Relaxed surfaces of Sr3ZnSb2O9 (P-3m1)

Miller indices refer to the conventional cell with roughly a = 5.7 Å, c = 7.0 Å. A slab's termination, or an adsorbate's site, needn't be the most stable one. Unless it was free, the lattice is the bulk crystal's, which may come from another functional.

A (10-10) slab (54 O, 12 Sb, 18 Sr and 6 Zn atoms), relaxed in r2SCAN with the first 36 atoms held:
90
Lattice="6.961 0 0 0 11.2969 0 0 0 30.0751" pbc="T T F"
O 0 0 12.592
Sr 0 2.824 12.592
Zn 3.481 2.824 12.592
O 0 5.648 12.592
Sr 0 8.473 12.592
Zn 3.481 8.473 12.592
O 4.701 1.392 13.419
O 4.701 4.257 13.419
O 4.701 7.04 13.419
O 4.701 9.905 13.419
Sr 2.439 0 14.222
Sb 5.764 0 14.222
O 2.26 2.824 14.246
Sr 2.439 5.648 14.222
Sb 5.764 5.648 14.222
O 2.26 8.473 14.246
O 0 1.412 15.038
O 0 4.236 15.038
O 0 7.061 15.038
O 0 9.885 15.038
O 4.701 0 15.829
O 4.701 5.648 15.829
Sb 1.197 2.824 15.853
Sr 4.522 2.824 15.853
Sb 1.197 8.473 15.853
Sr 4.522 8.473 15.853
O 2.26 1.432 16.656
O 2.26 4.216 16.656
O 2.26 7.081 16.656
O 2.26 9.864 16.656
Sr 0 0 17.483
Zn 3.481 0 17.483
O 0 2.824 17.483
Sr 0 5.648 17.483
Zn 3.481 5.648 17.483
O 0 8.473 17.483
Sr 0.046 0.159 7.856
O 0.11 8.925 7.853
O 0.399 2.622 7.981
Zn 4.086 5.72 8.21
O 4.562 7.512 8.181
O 4.545 3.965 8.293
O 4.951 1.216 8.698
Sb 5.903 2.846 9.21
Sr 2.566 2.608 9.27
O 2.432 5.819 9.322
Sb 5.922 8.429 9.26
O 2.134 11.217 9.257
Sr 2.365 8.465 9.362
O 6.731 4.523 10.12
O 6.632 10.128 10.176
O 0.118 7.261 10.3
O 0.148 1.587 10.442
O 4.565 8.579 10.632
O 4.754 2.914 10.856
Sb 1.223 5.606 10.854
Sr 4.638 0.166 10.993
Sb 1.191 11.278 10.954
Sr 4.561 5.488 11.195
O 2.174 4.066 11.565
O 2.062 9.667 11.636
O 2.464 1.146 11.846
O 2.355 6.828 11.866
O 4.607 4.005 18.207
O 4.497 9.618 18.231
O 4.9 6.842 18.437
O 4.786 1.243 18.512
Sr 2.401 2.662 18.88
Sb 5.77 8.453 19.121
Sr 2.322 8.639 19.081
O 2.207 0.089 19.219
Sb 5.739 2.783 19.221
O 2.398 5.756 19.442
O 6.813 10.059 19.634
O 6.845 4.437 19.774
O 0.329 7.303 19.897
O 0.231 1.699 19.954
Sr 4.598 5.642 20.713
O 4.533 2.999 20.754
Sb 1.041 5.605 20.814
O 4.828 8.39 20.818
Sr 4.396 11.079 20.804
Sb 1.059 0.022 20.865
O 2.011 9.689 21.377
O 2.419 1.142 21.779
Zn 2.877 2.897 21.865
O 2.401 4.688 21.893
O 6.564 11.095 22.094
O 6.853 6.102 22.222
Sr 6.916 8.633 22.218

A (01-12) slab (36 O, 8 Sb, 12 Sr and 4 Zn atoms), relaxed in r2SCAN with the first 22 atoms held:
60
Lattice="5.6484 0 0 0 12.0071 0 0 0 26.7437" pbc="T T F"
O 1.392 3.349 11.439
O 4.257 3.349 11.439
Zn 2.824 1.968 11.954
Sr 0 7.971 11.954
O 2.824 7.971 11.954
O 1.392 0.587 12.469
O 4.257 0.587 12.469
O 0 5.313 12.837
Sb 0 11.322 12.87
Sr 2.824 5.229 12.996
O 1.412 9.964 13.372
O 4.236 9.964 13.372
Sr 0 2.693 13.748
O 2.824 2.608 13.907
Sb 2.824 8.606 13.874
O 1.432 7.335 14.275
O 4.216 7.335 14.275
Zn 0 5.954 14.79
O 0 11.957 14.79
Sr 2.824 11.957 14.79
O 1.432 4.572 15.305
O 4.216 4.572 15.305
O 2.892 1.988 7.256
Sb 2.734 0.445 8.265
O 2.738 6.337 8.283
Sr 0.078 6.596 8.373
O 3.936 11.038 8.583
O 1.021 11.7 8.579
O 5.646 4.183 9.12
Sr 2.862 3.895 9.167
Zn 5.622 10.034 9.175
O 4.453 8.389 9.604
O 1.526 8.726 9.564
Sb 2.838 7.338 9.937
O 2.932 1.276 9.991
Sr 5.614 1.358 10.305
O 1.265 6.184 10.596
O 4.072 5.929 10.67
Sb 5.635 4.654 11.019
Sr 2.822 10.607 10.982
O 5.606 10.618 11.076
Sb 2.81 3.268 15.725
O 2.782 9.31 15.668
Sr 5.646 9.321 15.761
O 4.09 1.738 16.147
O 1.248 1.992 16.074
Sr 2.79 6.563 16.439
Sb 0.014 0.584 16.807
O 0.108 6.646 16.753
O 1.629 11.54 17.14
O 4.35 11.203 17.179
O 2.822 3.738 17.624
Sr 0.038 4.027 17.577
Zn 2.798 9.895 17.568
O 3.845 8.229 18.164
O 1.112 8.89 18.161
Sr 2.902 1.325 18.371
O 5.563 1.584 18.46
Sb 5.559 7.477 18.479
O 0.068 5.933 19.487

A (10-10) slab (27 O, 6 Sb, 9 Sr and 3 Zn atoms), relaxed in r2SCAN with the first 15 atoms held:
45
Lattice="5.6484 0 0 0 6.961 0 0 0 29.2481" pbc="T T F"
O 1.392 4.701 12.592
O 4.257 4.701 12.592
O 2.824 2.26 13.419
Sr 0 2.439 13.395
Sb 0 5.764 13.395
O 1.412 0 14.211
O 4.236 0 14.211
Sb 2.824 1.197 15.026
Sr 2.824 4.522 15.026
O 0 4.701 15.002
O 1.432 2.26 15.829
O 4.216 2.26 15.829
Sr 0 0 16.656
O 2.824 0 16.656
Zn 0 3.481 16.656
O 1.472 4.719 7.738
O 4.176 4.719 7.738
Sr 2.824 2.566 8.512
O 0 2.366 8.585
Sb 2.824 5.745 8.574
O 1.5 0.049 9.389
O 4.148 0.049 9.389
Sr 0 4.526 9.886
Sb 0 1.225 10.088
O 2.824 4.672 10.16
O 1.385 2.237 11.015
O 4.264 2.237 11.015
Sr 2.824 0.045 11.687
Zn 2.824 3.478 11.727
O 0 0.037 11.824
O 1.435 4.679 17.692
O 4.214 4.679 17.692
Sr 2.824 2.37 18.047
Sb 2.824 5.863 18.326
O 0 2.434 18.565
O 1.461 0.187 19.032
O 4.187 0.187 19.032
Sr 0 4.668 19.824
Sb 0 1.215 20.084
O 2.824 5.035 20.21
O 1.404 2.222 21.037
O 4.244 2.222 21.037
Zn 2.824 3.42 21.135
O 0 6.707 21.354
Sr 2.824 0.183 21.461

A (10-11) slab (54 O, 12 Sb, 18 Sr and 6 Zn atoms), relaxed in r2SCAN with the first 36 atoms held:
90
Lattice="8.9644 0 0 -3.5591 10.7216 0 0 0 27.4069" pbc="T T F"
O 4.516 0.011 11.702
Zn -0.856 2.691 11.702
O 3.626 2.691 11.702
O 2.736 5.372 11.702
Zn -2.636 8.052 11.702
O 1.846 8.052 11.702
O 6.258 2.077 12.354
Sr 5.52 4.808 12.438
O 4.478 7.438 12.354
Sr 3.74 10.169 12.438
O 0.091 1.497 13.081
Sb 4.555 1.512 13.057
O -0.811 4.216 13.081
O -1.688 6.858 13.081
Sb 2.775 6.873 13.057
O -2.591 9.576 13.081
O 2.736 0.908 13.703
Sr 1.846 3.589 13.703
O 0.957 6.269 13.703
Sr 0.067 8.949 13.703
Sb 0.917 0.304 14.35
O 5.381 0.32 14.326
O 4.504 2.962 14.326
Sb -0.862 5.665 14.35
O 3.601 5.681 14.326
O 2.724 8.322 14.326
Sr 7.137 2.369 14.969
Sr 5.358 7.73 14.969
O 6.399 5.1 15.053
O 4.62 10.461 15.053
O 0.957 1.805 15.705
O 0.067 4.486 15.705
Zn 4.549 4.486 15.705
O -0.823 7.166 15.705
O -1.713 9.847 15.705
Zn 2.769 9.847 15.705
O 0.546 0.637 7.874
O 6.318 3.398 8.046
O 4.669 8.79 8.016
O -1.157 5.775 8.188
Zn 2.324 0.876 8.254
Sr -0.068 3.287 8.456
Sr -1.582 8.154 8.492
O 2.969 2.462 8.971
Sb 4.633 10.377 9.028
O 0.015 10.455 9.042
Sb 6.319 4.985 9.095
O 0.958 7.778 9.106
O 1.752 5.057 9.156
Sr 3.394 7.113 9.524
Sr 5.369 1.819 9.688
O 7.838 1.392 9.815
O 4.541 4.536 9.927
O 2.782 9.929 9.861
O 5.995 6.729 9.96
Sb 2.698 3.87 10.29
Sb 0.942 9.247 10.294
O 7.323 4.211 10.543
O 5.606 9.707 10.52
Sr 0.104 6.027 10.918
O 1.051 3.076 10.984
O -0.773 8.664 11.041
Sr 1.855 0.588 11.25
Sr 3.644 1.151 16.157
O 0.914 9.207 16.268
O 2.811 3.607 16.484
Sr 1.805 6.602 16.452
O 5.947 0.916 16.862
O 4.263 6.186 16.875
Sb 0.988 3.275 17.139
Sb -0.768 8.69 17.101
O 3.737 8.905 17.382
O 8.062 2.671 17.516
O 5.627 3.688 17.606
O -2.674 8.318 17.577
Sr 8.923 0.092 17.666
Sr -1.418 5.45 17.898
O 1.068 4.793 18.271
Sb 4.654 7.395 18.319
O 0.099 7.482 18.269
O -0.555 10.209 18.344
O 1.532 1.924 18.442
Sb 6.275 2.044 18.371
Sr 3.629 4.518 18.943
Sr 1.869 9.279 18.97
Zn 3.062 1.174 19.153
O 5.671 6.154 19.328
O 3.055 7.173 19.336
O 7.109 0.681 19.378
O 4.609 2.106 19.493

A (0001) slab (36 O, 8 Sb, 12 Sr and 4 Zn atoms), relaxed in r2SCAN with the first 22 atoms held:
60
Lattice="5.6484 0 0 0 9.7834 0 0 0 29.3221" pbc="T T F"
Sb 2.824 1.631 12.377
Sb 0 6.522 12.377
O 1.432 0.827 13.441
O 4.216 0.827 13.441
O 2.824 3.238 13.441
O 1.392 5.719 13.441
O 4.257 5.719 13.441
O 0 8.129 13.441
Sr 0 3.261 13.619
Sr 2.824 8.153 13.619
Zn 0 0 14.661
Zn 2.824 4.892 14.661
Sr 2.824 1.631 15.703
Sr 0 6.522 15.703
O 0 1.654 15.881
O 1.392 4.065 15.881
O 4.257 4.065 15.881
O 2.824 6.546 15.881
O 1.432 8.956 15.881
O 4.216 8.956 15.881
Sb 0 3.261 16.945
Sb 2.824 8.153 16.945
Zn 0 0.293 8.309
O 0 2.116 8.368
Sr 2.824 2.211 8.778
O 2.824 6.795 8.771
Sr 0 6.363 8.908
O 1.466 9.35 9.094
O 4.183 9.35 9.094
O 1.438 4.28 9.153
O 4.211 4.28 9.153
Sb 2.824 8.266 9.927
Sb 0 3.327 9.954
O 1.41 2.214 11.009
O 4.239 2.214 11.009
Sr 2.824 5.033 11.127
O 1.353 7.238 11.056
O 4.296 7.238 11.056
O 0 4.701 11.429
Sr 0 9.731 11.422
O 2.824 9.539 11.461
O 2.824 0.191 17.893
Sr 2.824 4.944 17.9
O 0 5.136 17.861
Sr 0 9.642 18.195
O 1.415 2.678 18.314
O 4.234 2.678 18.314
O 1.472 7.437 18.266
O 4.177 7.437 18.266
Sb 2.824 1.564 19.368
Sb 0 6.409 19.395
O 1.386 0.611 20.169
O 4.262 0.611 20.169
O 1.359 5.325 20.228
O 4.29 5.325 20.228
Sr 2.824 8.312 20.414
Sr 0 2.681 20.544
O 0 7.88 20.551
O 2.824 2.776 20.954
Zn 2.824 4.599 21.013
